Relaxed point defects in Sr16SbS22K3Sm5As (Cm)

Each is one defect in a periodic cell, named by the atoms that it adds and removes. Nearby atoms may have rearranged, and its site needn't be the most stable one. Unless it was free, the lattice is the bulk crystal's, which may come from another functional.

One S vacancy (As2K6S43Sb2Sm10Sr32, net moment 1 μB), relaxed in r2SCAN+rVV10:
95
Lattice="14.0959 4.2488 0.0033 9.0302 12.7463 10.9156 -19.1616 -12.7463 10.9091" pbc="T T T"
Sr -0.028 0.001 0.068
K 3.825 0.006 1.868
S -1.243 -0.001 2.712
S 5.891 2.257 2.77
Sm 7.717 4.248 3.618
Sr 14.76 6.389 3.631
S 9.52 2.222 4.439
S 9.519 6.275 4.439
S 16.667 8.498 4.524
S 2.474 0.008 4.685
Sr 11.597 4.249 5.345
Sr 4.432 -2.053 5.409
Sr 4.498 2.14 5.434
S 6.489 4.249 6.168
S 6.401 -0.02 6.321
S -0.513 -2.048 6.465
S -0.516 2.047 6.467
Sr 8.318 2.088 7.217
Sr 8.318 6.41 7.217
Sr -5.68 -6.2 7.259
Sm 1.297 0.005 7.307
Sr 1.344 4.249 7.259
S 3.17 -2.024 8.101
S 3.151 2.015 8.115
S 17.243 10.734 8.118
Sb -3.726 0.001 8.193
S -3.711 -4.235 8.358
S 10.388 8.484 8.363
Sm -1.801 -2.126 9.103
Sr 5.161 0.006 9.084
Sm -1.8 2.124 9.105
K 5.218 4.25 9.055
Sm 12.287 10.616 9.107
Sr 19.256 12.74 9.087
S -0.019 -4.253 9.946
As 0.006 -0.003 9.88
As 14.084 12.749 9.876
S -6.878 -6.219 10.023
S -6.882 -2.275 10.04
S 7.216 6.525 10.045
S 14.08 8.502 9.956
S 7.219 10.466 10.028
Sr -12.101 -6.378 10.901
Sm -5.041 -4.24 10.886
Sr 1.986 2.113 10.888
Sm 9.056 8.489 10.89
Sr 16.077 10.636 10.891
Sr -5.091 -0.001 10.979
S -3.191 -6.227 11.697
S -3.188 -2.269 11.703
S 10.912 6.518 11.712
S 10.909 10.477 11.707
S 3.915 0.005 11.803
S 18.009 12.741 11.805
S -10.24 -8.5 11.943
S 3.865 4.251 11.931
Sr -15.289 -8.498 12.723
Sr -8.263 -6.361 12.696
Sr -8.243 -2.156 12.694
Sr -1.194 4.25 12.726
Sr 5.853 6.406 12.698
Sr 19.928 14.857 12.703
K -1.238 -0.005 12.78
S -6.233 -4.251 13.458
S 7.867 8.5 13.465
S -6.314 0.001 13.626
S -13.27 -6.507 13.679
S 0.837 2.285 13.723
S 0.837 6.214 13.722
Sm 2.725 4.249 14.399
Sr -4.401 -2.142 14.541
Sr 2.627 -0.008 14.498
Sr 9.691 6.386 14.545
Sr 9.691 10.611 14.545
Sr 16.723 12.754 14.502
S 4.43 2.24 15.362
S -2.466 4.248 15.447
S 4.43 6.258 15.363
S -2.594 -0.008 15.597
K -7.598 -4.259 16.341
Sr -0.568 -2.14 16.346
Sr -0.635 2.052 16.322
Sr 6.535 4.248 16.26
K 6.497 8.507 16.345
S 1.334 0.02 17.234
S -5.59 -2.048 17.378
S -5.588 2.049 17.377
Sr -10.745 -2.298 18.172
Sm -3.773 -0.005 18.218
Sr -3.724 4.249 18.176
S -1.9 2.021 19.013
Sb -8.831 0 19.088
Sm -6.876 2.132 20.016
K 0.149 4.247 20.01
Sr -3.075 2.127 21.815
